Relaxed structures: amorphous SiO2/HfO2 with an oxide layer of 75% Al and 25% Mg

Each slab has the added oxide between SiO2 below and HfO2 above. Learned potentials melted, quenched and relaxed it. DFT then relaxed only its middle, for up to 12 steps.

A slab (Al6Hf24Mg2O107Si24), relaxed in r2SCAN:
163
Lattice="10.5 0 0 0 10.5 0 0 0 28" pbc="T T F"
O 0.8 4.905 5.074
O 2.121 7.28 5.057
O 0.813 2.128 5.419
O 10.127 7.461 5.429
O 3.674 9.359 5.363
O 4.831 1.484 5.467
O 3.021 3.514 5.534
Si 0.868 6.426 5.641
O 6.137 9.443 5.698
Si 1.425 3.586 5.822
O 0.05 10.174 5.832
Si 4.831 10.38 5.941
Si 3.241 7.932 6.029
Si 4.372 2.923 6.223
O 5.405 4.219 6.207
O 4.287 6.705 6.214
Si 9.913 8.779 6.382
O 6.742 6.724 6.45
Si 0.687 0.964 6.569
O 8.355 8.876 6.612
Si 6.857 8.357 6.694
Si 5.452 5.758 6.821
O 2.126 0.716 7.311
O 1.055 6.288 7.26
O 1.073 3.748 7.397
O 2.691 8.242 7.547
O 4.603 10.493 7.534
O 10.264 1.556 7.793
O 4.023 2.496 7.766
O 0.096 8.623 7.844
Si 1.317 7.613 8.15
Si 3.498 0.993 8.164
O 6.269 8.581 8.18
O 5.309 5.519 8.427
Si 0.381 2.865 8.552
O 9.637 3.577 9.281
O 7.05 3.83 9.435
O 3.215 0.467 9.655
O 1.476 2.453 9.653
O 1.59 7.775 9.738
Si 5.855 8.97 9.67
Si 5.821 4.823 9.761
O 6.161 0.051 9.904
O 4.378 8.534 10.063
Si 8.371 3.307 10.233
O 4.489 4.042 10.246
O 8.115 1.707 10.563
Hf 2.636 9.284 10.622
O 6.342 5.821 10.94
O 6.76 8.347 10.914
Si 6.749 0.999 11.04
Si 1.587 1.929 11.18
O 1.196 0.356 11.43
O 5.685 2.115 11.456
Si 4.411 3.061 11.503
O 8.557 4.075 11.613
O 3.091 2.208 11.712
Si 6.97 7.017 11.807
O 0.308 5.834 11.935
O 0.631 2.797 12.104
O 0.18 8.556 12.212
O 8.478 7.009 12.338
O 6.862 0.122 12.47
O 3.364 9.435 12.48
Si 10.101 7.108 12.629
O 4.529 4.05 12.777
Al 0.462 4.339 12.777
Al 0.285 10.175 12.835
Mg 5.292 9.309 12.865
O 5.986 7.295 13.192
O 9.324 0.421 13.282
Al 8.112 3.879 13.253
Si 7.854 0.803 13.669
O 7.522 2.347 13.698
O 2.101 4.816 13.697
O 6.922 4.983 13.757
Si 3.638 4.32 14.047
O 9.709 4.054 14.065
O 10.469 6.896 14.218
O 2.847 7.502 14.191
Si 6.069 6.118 14.409
O 1.145 10.316 14.398
Al 1.598 6.402 14.496
Hf 2.854 9.346 14.633
O 4.704 10.15 14.651
O 4.512 5.51 14.876
O 3.635 3.029 15.023
O 7.371 0.211 15.1
O 1.127 2.676 15.543
Al 10.015 3.288 15.61
Al 5.734 0.342 15.816
O 6.694 6.606 15.782
O 1.863 5.874 16.13
Mg 0.46 0.547 16.153
Si 2.573 2.735 16.232
O 9.314 1.842 16.321
O 2.518 8.997 16.638
O 2.648 1.258 16.931
O 6.067 1.735 16.887
O 9.816 4.396 16.954
O 6.305 9.717 17.045
Hf 3.795 5.68 17.1
O 9.565 9.841 17.204
Hf 7.991 0.615 17.266
O 2.879 3.83 17.392
O 9.14 6.837 17.42
O 5.517 4.614 17.665
Hf 0.54 6.027 17.675
Hf 7.14 6.084 17.691
O 5.188 7.124 17.879
O 2.679 6.562 18.411
Hf 6.004 2.903 18.584
Hf 9.22 8.481 18.642
Hf 2.407 8.658 18.561
O 7.92 2.074 18.693
O 0.631 2.277 18.704
Hf 9.534 3.368 18.71
Hf 5.884 8.812 18.719
O 0.566 7.765 18.776
Hf 2.417 1.568 18.957
O 7.433 7.489 19.049
O 7.737 4.64 19.07
O 1.298 10.28 19.125
O 4.326 2.161 19.181
O 0.431 4.882 19.238
O 4.12 9.74 19.177
O 7.715 9.982 19.152
O 2.472 3.49 20.822
O 5.97 3.492 20.824
O 9.471 3.487 20.826
O 2.472 8.739 20.838
O 5.97 8.74 20.838
O 9.471 8.736 20.837
O 2.472 0.765 21.026
O 5.975 0.765 21.028
O 9.472 0.759 21.031
O 2.471 6.017 21.023
O 5.977 6.017 21.028
O 9.474 6.015 21.024
Hf 0.722 4.902 21.308
Hf 4.223 4.905 21.308
Hf 7.724 4.902 21.312
Hf 7.721 10.15 21.324
Hf 0.723 10.15 21.322
Hf 4.222 10.152 21.322
Hf 2.473 2.241 22.408
Hf 5.973 2.24 22.409
Hf 9.473 2.236 22.41
Hf 2.473 7.483 22.417
Hf 5.974 7.485 22.419
Hf 9.474 7.483 22.417
O 0.723 1.092 22.84
O 4.223 1.093 22.838
O 7.723 1.091 22.843
O 0.725 3.531 22.779
O 4.219 3.533 22.779
O 7.718 3.529 22.781
O 0.722 6.337 22.839
O 4.223 6.338 22.837
O 7.728 6.336 22.842
O 0.723 8.778 22.794
O 4.221 8.778 22.794
O 7.718 8.777 22.795

A slab (Al6Hf24Mg2O107Si24), relaxed in r2SCAN:
163
Lattice="10.5 0 0 0 10.5 0 0 0 28" pbc="T T F"
O 8.537 1.519 5.087
O 7.627 9.33 5.123
O 7.318 6.586 5.189
O 9.685 7.836 5.319
O 0.241 3.421 5.429
O 8.149 4.062 5.361
O 1.026 5.926 5.593
Si 9.214 2.897 5.746
O 5.529 4.662 5.734
Si 7.677 0.293 5.817
Si 8.112 7.9 5.753
Si 7.079 5.138 5.923
O 2.837 4.144 5.981
Si 1.261 4.443 6.23
Si 0.442 7.311 6.171
O 6.146 0.677 6.251
O 1.574 8.473 6.437
Si 4.309 4.074 6.659
O 4.557 2.524 6.971
O 8.451 0.153 7.235
O 9.367 2.627 7.344
O 7.882 7.853 7.374
O 7.405 5.312 7.515
Si 5.653 1.527 7.57
O 10.353 6.924 7.622
O 3.285 7.091 7.735
Si 2.449 8.462 7.821
O 0.984 4.418 7.85
Si 8.473 1.536 8.104
O 4.376 4.827 8.094
O 7.002 2.208 8.173
O 3.362 9.729 8.169
Si 7.291 6.694 8.363
O 5.745 7.101 8.511
Si 4.351 6.326 8.67
O 5.29 0.61 8.817
Si 0.077 7.565 9.103
O 1.44 8.44 9.086
Si 0.721 4.667 9.437
O 9.107 0.858 9.473
O 9.392 8.598 9.498
Si 4.057 10.36 9.474
O 0.399 6.207 9.917
O 7.83 6.383 9.871
O 9.99 3.801 10.004
O 3.847 6.488 10.199
O 2.055 4.212 10.294
O 4.45 9.132 10.403
Si 9.174 9.994 10.356
O 3.412 0.96 10.489
Si 4.415 7.711 11.104
O 7.782 9.865 11.235
Si 7.295 6.534 11.402
O 5.923 7.38 11.426
O 10.397 9.83 11.424
Si 9.768 3.465 11.612
O 8.631 2.417 11.759
Si 4.003 1.445 11.927
Si 2.024 3.756 11.857
O 0.721 2.871 12.138
O 5.591 1.652 12.217
O 6.929 5.14 12.166
O 3.282 2.842 12.289
O 8.154 7.534 12.328
O 3.506 7.804 12.44
O 9.619 4.847 12.474
Si 7.749 9.083 12.665
Mg 7.155 2.713 12.763
O 1.885 5.156 12.786
O 0.199 7.498 12.946
Si 10.47 9.088 12.887
O 3.93 0.172 12.993
O 4.547 5.324 13.214
Al 3.162 6.273 13.324
Al 0.192 5.809 13.416
Si 6.082 5.251 13.606
O 6.45 9.397 13.601
O 9.027 9.548 13.589
Al 5.68 0.571 13.737
O 1.137 9.818 13.682
Hf 2.941 9.228 14.072
O 7.238 1.335 14.286
O 6.476 3.838 14.295
O 6.524 6.545 14.443
O 2.381 7.281 14.556
O 5.008 1.388 15.248
O 0.399 5.409 15.182
O 9.997 1.199 15.363
O 4.526 8.938 15.38
O 2.678 0.223 15.457
Al 6.27 2.614 15.583
Hf 6.341 8.011 15.731
Hf 8.315 0.323 15.753
Al 1.919 6.181 15.837
O 3.459 5.439 16.031
O 8.295 8.604 16.014
Hf 1.159 1.211 16.29
Hf 4.314 0.072 16.733
O 7.441 1.934 16.747
O 6.282 9.908 16.934
O 1.059 3.173 17.035
O 5.668 3.668 16.974
O 5.884 6.603 17.165
O 0.803 9.944 17.173
Hf 10.261 4.871 17.346
Al 4.654 5.118 17.254
O 1.086 6.707 17.289
O 8.948 6.44 17.604
Hf 9.845 8.396 17.662
O 8.869 10.384 17.737
O 3.015 1.434 17.765
O 8.795 3.828 18.088
O 3.589 9.346 18.135
Hf 7.032 3.087 18.479
O 3.454 4.741 18.574
Hf 2.183 3.125 18.76
Hf 7.239 6.682 18.788
Hf 7.221 9.98 18.793
Hf 1.953 10.086 18.857
Mg 2.11 6.366 18.955
O 0.809 4.747 19.15
O 8.54 8.341 19.118
O 6.277 1.294 19.208
O 6.303 4.89 19.224
O 1.019 1.4 19.305
O 6.09 8.309 19.268
O 0.838 8.403 19.256
O 2.077 3.079 20.912
O 7.324 3.083 20.891
O 2.075 6.583 20.915
O 7.323 6.588 20.894
O 2.077 10.085 20.913
O 7.322 10.094 20.89
O 4.795 3.086 21.095
O 10.05 3.08 21.099
O 4.793 6.587 21.092
O 10.05 6.584 21.102
O 4.793 10.087 21.093
O 10.049 10.083 21.097
Hf 0.667 1.332 21.394
Hf 5.912 1.337 21.374
Hf 0.664 4.832 21.397
Hf 5.911 4.837 21.375
Hf 0.666 8.335 21.396
Hf 5.91 8.338 21.373
Hf 3.332 3.083 22.494
Hf 8.572 3.081 22.48
Hf 3.332 6.584 22.494
Hf 8.573 6.585 22.481
Hf 3.332 10.085 22.495
Hf 8.573 10.085 22.479
O 7.279 4.839 22.848
O 7.28 8.344 22.844
O 2.036 1.336 22.871
O 4.481 1.333 22.912
O 7.28 1.341 22.851
O 9.722 1.331 22.913
O 2.035 4.834 22.871
O 4.479 4.836 22.909
O 9.719 4.832 22.912
O 2.036 8.336 22.871
O 4.48 8.334 22.91
O 9.72 8.335 22.914

A slab (Al6Hf24Mg2O107Si24), relaxed in r2SCAN:
163
Lattice="10.5 0 0 0 10.5 0 0 0 28" pbc="T T F"
O 0.289 7.352 5.261
O 8.168 8.371 5.259
O 7.539 0.433 5.419
O 5.524 9.154 5.39
O 8.546 5.795 5.468
O 2.95 8.216 5.465
O 7.878 3.098 5.794
Si 9.219 7.242 5.793
Si 7.068 9.426 5.861
O 3.415 0.221 6.121
Si 4.06 9.236 6.12
O 9.895 1.526 6.188
O 10.325 4.081 6.165
Si 1.636 7.568 6.187
Si 8.265 1.59 6.296
O 1.94 2.366 6.314
Si 8.732 4.411 6.287
Si 0.412 2.685 6.73
O 2.099 6.208 6.96
Si 2.875 1.327 7.165
O 9.375 7.399 7.411
O 1.203 8.597 7.377
O 7.112 9.356 7.493
O 4.313 8.902 7.671
O 4.19 2.051 7.811
O 8.316 4.594 7.831
O 7.849 1.303 7.875
O 9.588 9.929 8.124
Si 10.303 8.498 8.174
O 1.874 0.763 8.355
O 0.317 2.795 8.359
O 5.764 4.244 8.36
O 3.12 4.274 8.385
Si 2.657 5.803 8.434
Si 8.041 10.284 8.46
Si 4.426 3.384 8.713
O 3.954 6.67 8.89
Si 7.249 4.446 9.019
Si 4.247 8.247 9.137
Si 0.941 1.718 9.322
O 1.453 5.85 9.494
O 7.167 5.911 9.698
O 0.06 8.049 9.685
O 3.023 8.951 9.941
O 7.479 10.262 9.958
O 7.719 3.363 10.105
O 5.525 8.504 10.113
O 10.347 0.92 10.195
O 4.651 2.872 10.327
O 1.727 2.701 10.365
Si 0.486 6.684 10.466
O 9.609 5.896 10.788
Si 6.858 9.055 10.845
O 8.049 7.991 10.917
Si 8.061 6.372 10.952
O 3.05 0.786 11.275
Si 2.659 9.715 11.294
O 1.048 9.811 11.56
Al 8.016 2.901 11.726
Si 10.206 0.568 11.8
Si 2.158 2.07 11.764
O 1.27 7.067 11.815
Si 4.833 2.575 11.925
O 8.681 1.265 12.06
O 7.373 5.893 12.3
O 6.624 9.569 12.383
O 3.251 3.014 12.541
O 6.274 3.246 12.453
O 0.755 1.695 12.576
O 3.208 9.049 12.653
O 5.05 1.286 12.933
O 9.016 3.808 12.873
O 9.736 9.872 12.929
Hf 0.857 8.456 13.145
Mg 4.868 9.849 13.366
Al 8.019 10.188 13.432
Al 7.957 5.019 13.646
O 9.983 7.304 13.886
Mg 10.046 2.78 14.198
O 2.636 1.025 14.417
O 7.463 0.98 14.436
Hf 6.138 2.378 14.529
Al 2.769 2.755 14.747
O 1.213 3.577 14.83
O 7.487 3.788 14.85
O 7.998 8.93 14.763
O 4.365 3.486 14.921
O 7.925 6.189 14.933
Si 8.798 7.509 14.933
O 1.556 9.048 14.948
Si 2.687 10.166 15.25
O 4.226 9.621 15.337
O 9.664 2.659 16.379
O 9.327 7.758 16.461
O 2.744 2.629 16.633
O 6.103 2.654 16.605
O 6.251 0.029 16.827
O 9.726 5.15 16.783
O 2.668 5.224 16.781
O 6.222 8.095 16.832
O 2.286 10.429 16.823
Hf 0.916 3.968 16.859
Hf 7.933 4.062 16.87
O 6.119 5.189 16.852
O 9.788 10.325 16.891
Hf 4.421 4.012 17.011
Al 4.874 9.319 17.065
Hf 7.914 9.285 17.079
Al 0.808 9.521 17.348
O 0.975 7.877 17.945
O 4.011 7.953 17.865
Hf 9.661 1.461 18.164
Hf 9.676 6.635 18.194
Hf 6.2 6.66 18.213
Hf 2.696 1.406 18.274
Hf 6.181 1.435 18.25
O 7.952 2.645 18.344
Hf 2.638 6.615 18.257
O 0.901 2.591 18.364
O 4.414 0.04 18.54
O 4.417 2.63 18.523
O 7.926 5.378 18.617
O 8.015 7.896 18.568
O 7.943 0.143 18.704
O 0.888 5.377 18.702
O 4.41 5.433 18.715
O 0.921 0.093 18.789
O 2.67 1.273 20.362
O 6.166 1.27 20.361
O 9.669 1.268 20.361
O 2.662 6.521 20.357
O 6.169 6.519 20.359
O 9.671 6.518 20.359
O 9.669 3.99 20.548
O 9.669 9.242 20.55
O 2.667 3.995 20.552
O 6.169 3.993 20.552
O 2.669 9.247 20.553
O 6.168 9.243 20.551
Hf 0.917 5.112 20.841
Hf 4.418 5.11 20.84
Hf 7.92 5.11 20.841
Hf 0.919 10.363 20.844
Hf 4.419 10.363 20.845
Hf 7.919 10.36 20.843
Hf 2.668 2.527 21.945
Hf 6.168 2.525 21.944
Hf 9.669 2.526 21.943
Hf 2.667 7.775 21.941
Hf 6.168 7.775 21.94
Hf 9.669 7.775 21.942
O 0.919 1.235 22.316
O 4.419 1.236 22.317
O 7.918 1.234 22.313
O 0.918 6.484 22.314
O 4.414 6.485 22.308
O 7.92 6.484 22.311
O 0.916 3.677 22.37
O 4.418 3.677 22.37
O 7.92 3.676 22.371
O 0.917 8.926 22.371
O 4.419 8.925 22.37
O 7.918 8.925 22.37

A slab (Al6Hf24Mg2O107Si24), relaxed in r2SCAN:
163
Lattice="10.5 0 0 0 10.5 0 0 0 29" pbc="T T F"
O 8.62 4.161 5.49
O 0.747 5.16 5.648
O 5.714 4.137 5.683
O 2.702 7.331 5.776
O 5.277 7.773 5.962
O 3.892 2.138 6.11
O 7.341 6.293 6.099
Si 7.195 4.681 6.16
Si 10.064 4.243 6.31
O 3.81 9.864 6.287
O 3.202 4.806 6.398
Si 2.022 5.938 6.365
Si 4.367 3.67 6.533
Si 3.845 8.242 6.53
O 0.061 2.708 6.659
O 7.486 8.92 6.748
Si 6.628 7.547 6.816
O 9.301 0.423 6.928
Si 3.911 0.792 7.068
Si 8.727 9.537 7.579
O 7.202 4.192 7.698
O 1.394 6.51 7.748
O 9.757 8.275 7.661
Si 9.943 1.676 7.783
O 9.688 4.899 7.761
O 2.667 0.768 8.079
O 5.21 1.019 8.064
O 4.679 3.568 8.122
O 3.847 7.892 8.134
O 6.277 7.185 8.383
Si 0.535 7.675 8.468
Si 8.517 4.153 8.618
O 8.979 2.593 8.735
O 1.433 8.998 8.712
O 0.371 0.977 8.915
O 8.257 10.079 9.03
Si 1.675 0.043 9.116
Si 5.148 2.332 9.051
Si 4.896 7.31 9.241
O 6.54 2.629 9.838
O 8.373 4.984 9.944
O 4.244 5.953 9.884
O 10.44 7.125 9.869
O 4.049 2.188 10.224
O 5.037 8.368 10.456
O 2.252 0.053 10.602
Si 8.364 9.975 10.677
O 1.803 5.849 11.13
O 7.844 8.532 11.221
O 7.579 0.755 11.334
Si 3.417 5.697 11.281
Si 0.401 6.613 11.309
O 9.877 10.045 11.304
Si 6.992 2.263 11.366
Si 8.363 4.944 11.537
Si 4.123 2.655 11.781
O 8.056 3.389 11.932
O 3.733 4.225 11.863
O 9.855 5.519 12.009
O 7.237 6.008 11.971
Si 4.655 8.271 12.045
Si 2.67 0.145 12.151
O 5.654 2.388 12.282
O 3.817 6.909 12.261
O 0.336 7.85 12.389
Si 7.417 7.565 12.483
O 3.868 9.609 12.464
O 3.11 1.656 12.554
Si 10.476 9.46 12.716
O 5.978 8.13 12.935
O 1.386 10.212 13.025
O 8.474 7.465 13.669
O 9.567 9.812 14.011
Mg 10.365 6.424 14.113
O 1.932 6.889 14.448
O 2.222 4.027 14.828
O 4.632 5.582 14.939
Al 2.917 5.582 15.086
O 10.06 4.843 15.25
Mg 9.702 0.734 15.276
O 6.75 9.382 15.347
Hf 8.409 8.354 15.616
O 10.288 7.649 15.659
O 0.987 1.33 15.76
Al 1.448 7.544 16.029
Hf 0.895 3.43 16.072
O 7.787 6.531 16.082
Al 5.372 9.307 16.34
O 3.935 10.475 16.276
Hf 5.874 5.787 16.368
Al 2.16 0.19 16.502
O 7.287 4.055 16.473
Al 8.839 5.059 16.573
O 8.433 1.024 16.652
O 2.235 6.13 16.793
O 5.186 7.653 16.973
O 1.778 9.016 16.967
Al 7.392 2.391 17.136
O 9.66 3.509 17.27
O 8.942 8.943 17.625
O 5.656 2.225 17.658
O 1.99 3.68 17.743
O 5.027 5.058 17.912
O 5.759 9.821 18.017
O 2.268 0.8 18.161
Hf 4.373 0.75 18.272
O 9.11 5.783 18.27
Hf 8.989 0.398 18.748
O 7.916 2.167 18.841
Hf 2.175 5.699 18.772
O 0.767 7.219 19.073
O 3.391 7.326 19.123
Hf 5.322 8.152 19.12
Hf 5.385 3.65 19.211
Hf 9.148 3.792 19.217
Hf 8.995 7.661 19.174
Hf 1.907 8.881 19.153
O 10.451 1.917 19.317
O 7.065 7.305 19.296
Hf 1.831 2.569 19.41
O 3.91 2.137 19.601
O 0.592 4.492 19.735
O 0.144 9.762 19.659
O 3.811 9.765 19.683
O 7.219 4.444 19.756
O 3.563 4.601 19.804
O 7.658 9.963 19.779
O 2.038 3.314 21.354
O 5.537 3.319 21.351
O 9.045 3.314 21.354
O 2.042 8.563 21.361
O 5.54 8.568 21.359
O 9.049 8.563 21.362
O 5.541 5.846 21.547
O 2.037 0.591 21.557
O 5.539 0.593 21.551
O 9.042 0.59 21.555
O 2.04 5.842 21.555
O 9.042 5.842 21.551
Hf 0.291 4.729 21.839
Hf 3.791 4.731 21.835
Hf 7.29 4.732 21.834
Hf 0.291 9.977 21.848
Hf 3.788 9.98 21.844
Hf 7.289 9.98 21.843
Hf 2.038 2.069 22.942
Hf 5.538 2.069 22.936
Hf 9.039 2.066 22.94
Hf 2.041 7.314 22.946
Hf 5.543 7.316 22.941
Hf 9.044 7.313 22.945
O 0.289 3.362 23.315
O 3.788 3.364 23.31
O 7.287 3.363 23.306
O 0.294 8.61 23.324
O 3.789 8.612 23.318
O 7.292 8.611 23.315
O 0.287 0.921 23.37
O 3.789 0.923 23.366
O 7.287 0.923 23.364
O 0.29 6.167 23.367
O 3.794 6.169 23.363
O 7.291 6.169 23.362

A slab (Al6Hf24Mg2O107Si24), relaxed in r2SCAN:
163
Lattice="10.5 0 0 0 10.5 0 0 0 28" pbc="T T F"
O 6.755 5.609 5.132
O 3.919 6.022 5.122
O 9.316 6.219 5.14
O 10.026 8.776 5.139
O 8.464 3.611 5.307
O 1.366 6.71 5.305
O 8.96 0.891 5.521
Si 8.218 5.173 5.706
Si 10.4 7.28 5.707
O 2.693 2.35 5.819
Si 5.292 5.45 5.806
O 5.055 3.831 5.873
O 0.951 0.298 5.986
Si 9.948 10.167 5.989
Si 8.991 2.382 6.226
Si 2.692 6.386 6.157
O 4.995 1.237 6.514
Si 4.161 2.634 6.491
O 0.071 2.704 6.498
Si 1.38 1.749 6.585
O 3.12 7.67 7.051
O 5.299 9.043 7.125
O 2.547 5.173 7.25
O 5.401 6.365 7.173
O 8.339 5.241 7.325
O 10.437 7.407 7.337
O 9.418 9.768 7.487
Si 5.199 0.071 7.64
O 8.08 2.36 7.579
Si 4.609 7.704 7.708
O 3.86 3.095 8.013
O 1.715 1.569 8.148
O 6.625 0.3 8.347
Si 9.597 8.398 8.337
O 3.906 0.121 8.618
Si 3.162 4.442 8.578
O 8.208 7.57 8.606
Si 7.274 1.736 8.824
Si 8.342 5.941 8.765
Si 2.592 0.773 9.284
O 6.238 2.92 9.322
O 4.649 7.708 9.271
O 4.5 4.976 9.376
O 9.709 5.509 9.591
O 2.04 4.647 9.704
O 7.114 5.435 9.696
O 10.252 8.596 9.745
Si 5.892 4.387 9.891
O 8.232 1.544 10.102
O 1.771 10.122 10.088
O 3.055 1.811 10.453
O 10.435 2.889 10.453
O 2.026 7.536 10.623
Si 1.031 8.814 10.677
Si 10.176 4.476 10.753
Al 2.13 5.827 10.984
Mg 4.028 7.906 10.985
Si 9.053 2.372 11.225
O 8.723 4.049 11.517
O 5.771 4.448 11.563
O 0.722 5.129 11.844
O 3.634 6.014 11.941
Si 2.71 2.056 11.997
O 4.186 9.362 12.069
O 0.372 8.851 12.155
O 3.186 3.603 12.32
O 8.226 9.462 12.325
Mg 7.68 5.475 12.387
O 1.241 1.729 12.548
Si 4.406 4.681 12.486
O 6.021 0.762 12.604
O 8.853 1.665 12.605
O 8.902 6.961 12.84
Si 9.389 8.512 12.815
Al 7.659 0.454 13.021
O 3.489 1.144 13.148
Si 4.718 10.45 13.072
O 4.908 4.719 13.982
Al 1.815 1.097 14.142
Hf 1.191 4.649 14.114
O 7.369 5.446 14.287
O 0.594 6.621 14.335
O 9.783 8.905 14.407
O 4.764 9.942 14.6
O 9.907 4.408 14.684
O 7.795 0.331 14.783
O 1.823 2.683 14.881
O 1.756 10.008 14.851
Si 6.176 4.609 15.043
Al 0.963 8.337 14.993
Hf 9.149 6.277 15.11
O 6.659 3.088 15.179
O 2.555 7.707 15.505
Al 8.517 9.468 15.629
O 2.361 4.981 15.69
O 7.779 7.867 15.679
Hf 3.568 9.423 16.067
Hf 7.557 1.754 16.309
O 5.78 5.3 16.427
O 0.069 7.75 16.585
Hf 1.837 3.109 16.898
O 5.136 8.217 16.929
O 0.708 1.51 16.982
O 8.537 5.642 17.03
O 3.392 0.651 17.056
Hf 1.879 6.486 17.065
O 8.861 10.468 17.066
Hf 6.75 6.933 17.238
O 6.12 1.117 17.279
O 0.623 4.71 17.273
O 8.637 2.759 17.739
O 2.537 8.418 17.88
O 3.351 3.197 18.142
Hf 9.965 1.204 18.401
O 3.295 5.951 18.35
O 7.953 7.985 18.421
Hf 4.605 1.331 18.492
Hf 9.597 4.554 18.491
Hf 9.83 8.22 18.531
Hf 4.228 8.005 18.73
Al 4.388 4.562 18.862
O 0.183 6.448 19.018
O 5.646 6.381 19.013
O 0.313 2.984 19.112
O 5.549 3.147 19.129
O 0.194 9.938 19.093
O 5.067 9.899 19.123
O 4.313 1.202 20.721
O 9.564 1.207 20.719
O 4.317 4.702 20.722
O 9.567 4.708 20.72
O 4.319 8.207 20.724
O 9.571 8.2 20.722
O 1.588 1.201 20.915
O 6.838 1.203 20.918
O 1.592 4.702 20.917
O 6.842 4.703 20.916
O 1.597 8.201 20.915
O 6.844 8.2 20.917
Hf 0.474 2.952 21.202
Hf 5.724 2.953 21.205
Hf 0.476 6.453 21.206
Hf 5.728 6.452 21.206
Hf 0.477 9.95 21.202
Hf 5.725 9.951 21.206
Hf 3.06 1.2 22.304
Hf 8.309 1.202 22.303
Hf 3.06 4.699 22.305
Hf 8.312 4.702 22.305
Hf 3.063 8.201 22.307
Hf 8.313 8.201 22.305
O 1.911 2.949 22.731
O 4.351 2.951 22.674
O 7.161 2.954 22.732
O 9.601 2.954 22.671
O 4.354 6.449 22.675
O 1.913 6.452 22.735
O 7.164 6.452 22.734
O 9.605 6.452 22.677
O 1.912 9.95 22.731
O 4.354 9.953 22.679
O 7.163 9.95 22.732
O 9.603 9.954 22.67

A slab (Al6Hf24Mg2O107Si24), relaxed in r2SCAN:
163
Lattice="10.5 0 0 0 10.5 0 0 0 28" pbc="T T F"
O 10.09 9.16 5.019
O 9.346 1.275 5.103
O 10.116 6.56 5.088
O 9.196 4.045 5.234
O 2.081 8.043 5.328
Si 0.441 7.893 5.6
O 7.469 5.895 5.769
Si 9.2 10.285 5.795
Si 9.087 5.543 5.88
O 4.703 9.292 5.919
O 7.614 9.796 5.891
Si 9.341 2.633 6.024
O 5.853 1.203 6.085
O 4.55 5.86 6.075
Si 3.198 8.731 6.4
Si 6.062 10.117 6.43
O 5.995 3.833 6.546
Si 6.083 5.442 6.542
O 0.166 2.857 6.926
Si 6.465 2.39 7.028
O 8.076 2.392 7.003
O 2.293 9.936 6.995
O 0.282 7.858 7.242
O 10.027 10.475 7.2
O 1.754 5.787 7.343
Si 3.392 6.002 7.277
O 9.614 5.577 7.456
O 3.493 7.612 7.553
Si 1.002 10.329 7.894
O 6.267 6.156 7.985
O 6.15 9.936 8.047
Si 0.398 6.431 8.052
O 3.85 4.76 8.246
O 1.461 1.271 8.476
O 6.029 2.026 8.546
Si 0.568 2.601 8.468
O 1.493 3.782 9.013
Si 6.433 0.567 9.165
O 0.865 9.482 9.301
O 8.015 0.522 9.457
O 9.887 2.418 9.506
Si 2.929 4.264 9.534
Si 6.606 6.318 9.589
O 0.241 6.795 9.562
O 8.2 6.563 9.889
O 5.733 7.474 10.329
Si 8.756 1.657 10.351
O 3.727 3.128 10.356
O 6.31 4.974 10.439
O 3.089 10.114 10.406
O 5.624 0.319 10.519
O 7.702 2.846 10.541
O 2.472 5.465 10.536
Si 9.519 7.1 10.617
Si 1.657 9.44 10.726
O 1.929 7.895 11.175
O 9.35 8.515 11.268
Si 6.925 3.875 11.443
Si 4.326 10.422 11.378
Si 1.576 6.388 11.517
O 9.207 1.022 11.721
O 10.39 6.114 11.72
Si 4.153 2.81 11.897
Si 5.447 7.664 11.95
O 0.953 10.088 12.021
O 5.7 3.15 12.188
O 4.631 9.066 12.213
Al 9.717 9.957 12.227
O 3.927 1.244 12.265
O 4.546 6.367 12.408
O 7.907 4.312 12.685
O 3.346 3.851 12.831
O 6.814 7.739 12.758
O 2.018 6.019 13.046
Mg 9.618 5.28 13.313
Si 3.536 5.423 13.273
O 9.033 9.632 13.836
Al 7.872 8.216 14.048
Al 7.75 3.314 14.216
O 7.405 1.676 14.263
O 8.868 6.755 14.316
O 3.977 5.429 14.788
O 9.266 4.101 14.933
Al 8.133 0.357 15.105
O 7.095 9.247 15.316
O 6.756 4.274 15.365
O 9.846 1.154 15.502
Al 8.179 5.628 15.523
Mg 0.913 0.092 15.564
O 6.672 6.662 15.704
Al 5.353 5.418 15.804
O 1.669 1.397 16.813
Hf 10.141 2.672 16.811
O 7.659 0.937 16.865
O 9.009 6.152 16.996
O 4.618 6.754 17.03
Hf 6.436 8.21 17.025
O 1.23 9.281 17.019
O 1.317 3.887 17.135
O 4.868 4.183 17.141
O 4.762 1.613 17.165
O 1.374 6.749 17.229
O 4.665 9.287 17.172
O 8.395 3.543 17.421
O 8.415 8.867 17.432
Hf 6.537 2.643 17.478
Hf 3.085 2.734 17.54
Hf 3.034 7.919 17.615
Hf 10.137 7.817 17.681
O 10.021 1.276 18.364
O 6.71 6.528 18.506
Hf 8.254 0.05 18.62
Hf 1.286 0.193 18.643
Hf 4.823 0.175 18.686
Hf 8.417 5.204 18.714
Hf 1.303 5.292 18.707
Hf 4.932 5.516 18.743
O 3 1.348 18.993
O 6.565 1.36 19.031
O 6.487 9.32 19.037
O 3.077 4.041 19.112
O 6.542 4.044 19.13
O 3.13 6.578 19.071
O 2.985 9.306 19.117
O 10.157 4.056 19.173
O 10.101 6.579 19.181
O 10.188 9.331 19.164
O 1.321 5.196 20.807
O 4.837 5.193 20.809
O 8.326 5.199 20.81
O 1.327 10.449 20.81
O 4.838 10.443 20.815
O 8.338 10.448 20.812
O 1.327 2.673 21.001
O 4.83 2.667 20.999
O 8.327 2.672 21.003
O 1.332 7.923 20.997
O 4.835 7.92 21.002
O 8.333 7.921 21.007
Hf 3.078 3.786 21.288
Hf 6.579 3.79 21.293
Hf 10.076 3.791 21.291
Hf 3.083 9.039 21.294
Hf 6.586 9.039 21.296
Hf 10.083 9.043 21.294
Hf 1.327 1.206 22.392
Hf 4.831 1.205 22.394
Hf 8.33 1.205 22.394
Hf 1.329 6.456 22.387
Hf 4.832 6.453 22.391
Hf 8.332 6.453 22.395
O 3.079 2.355 22.819
O 6.576 2.356 22.823
O 10.078 2.357 22.821
O 3.079 5.163 22.753
O 6.581 5.163 22.767
O 10.076 5.165 22.763
O 3.08 7.603 22.819
O 6.58 7.605 22.824
O 10.085 7.606 22.821
O 3.08 10.414 22.761
O 6.586 10.415 22.765
O 10.083 10.415 22.768
